Relaxed surfaces of AlCdSbSe (Pca21)

Miller indices refer to the conventional cell with roughly a = 7.5 Å, b = 8.6 Å, c = 7.1 Å. A slab's termination, or an adsorbate's site, needn't be the most stable one. Unless it was free, the lattice is the bulk crystal's, which may come from another functional.

A (010) slab (8 Al, 8 Cd, 8 Sb and 8 Se atoms), relaxed in r2SCAN+rVV10:
32
Lattice="7.1196 0 0 0 7.4867 0 0 0 29.3632" pbc="T T F"
Se 2.836 0.494 7.097
Se 6.396 3.249 7.097
Cd 0.353 0.953 7.798
Cd 3.913 2.791 7.798
Al 6.952 4.245 9.214
Al 3.393 6.985 9.214
Sb 2.477 4.499 9.404
Sb 6.037 6.731 9.404
Sb 2.477 0.735 11.395
Sb 6.037 3.008 11.395
Al 6.948 0.518 11.549
Al 3.388 3.225 11.549
Cd 0.094 4.408 13.457
Cd 3.654 6.822 13.457
Se 2.773 4.289 13.639
Se 6.333 6.941 13.639
Se 2.773 0.546 15.725
Se 6.333 3.198 15.725
Cd 0.094 0.665 15.906
Cd 3.654 3.078 15.906
Al 6.948 4.262 17.814
Al 3.388 6.968 17.814
Sb 2.477 4.478 17.968
Sb 6.037 6.752 17.968
Sb 2.477 0.756 19.959
Sb 6.037 2.988 19.959
Al 6.952 0.502 20.149
Al 3.393 3.242 20.149
Cd 0.353 4.696 21.565
Cd 3.913 6.534 21.565
Se 2.836 4.237 22.266
Se 6.396 6.993 22.266

A (010) slab (12 Al, 12 Cd, 12 Sb and 12 Se atoms), relaxed in r2SCAN+rVV10 with the first 16 atoms held:
48
Lattice="7.1196 0 0 0 7.4867 0 0 0 37.9144" pbc="T T F"
Se 2.818 0.546 15.741
Se 6.378 3.197 15.741
Cd 0.137 0.661 15.895
Cd 3.697 3.082 15.895
Al 6.993 4.263 17.829
Al 3.433 6.967 17.829
Sb 2.512 4.488 17.95
Sb 6.072 6.742 17.95
Sb 2.512 0.745 19.965
Sb 6.072 2.998 19.965
Al 6.993 0.52 20.085
Al 3.433 3.223 20.085
Cd 0.137 4.404 22.019
Cd 3.697 6.826 22.019
Se 2.818 4.289 22.173
Se 6.378 6.941 22.173
Se 2.88 0.493 7.091
Se 6.44 3.25 7.091
Cd 0.394 0.951 7.788
Cd 3.954 2.792 7.788
Al 6.994 4.244 9.208
Al 3.434 6.986 9.208
Sb 2.519 4.499 9.395
Sb 6.079 6.731 9.395
Sb 2.522 0.735 11.392
Sb 6.081 3.008 11.392
Al 6.992 0.517 11.539
Al 3.432 3.226 11.539
Cd 0.129 4.403 13.464
Cd 3.689 6.827 13.464
Se 2.813 4.29 13.628
Se 6.373 6.94 13.628
Se 2.813 0.546 24.287
Se 6.373 3.197 24.287
Cd 0.129 0.66 24.451
Cd 3.689 3.084 24.451
Al 6.992 4.26 26.375
Al 3.432 6.97 26.375
Sb 2.522 4.479 26.522
Sb 6.081 6.751 26.522
Sb 2.519 0.756 28.519
Sb 6.079 2.988 28.519
Al 6.994 0.501 28.707
Al 3.434 3.242 28.707
Cd 0.394 4.694 30.127
Cd 3.954 6.536 30.127
Se 2.88 4.237 30.824
Se 6.44 6.993 30.824
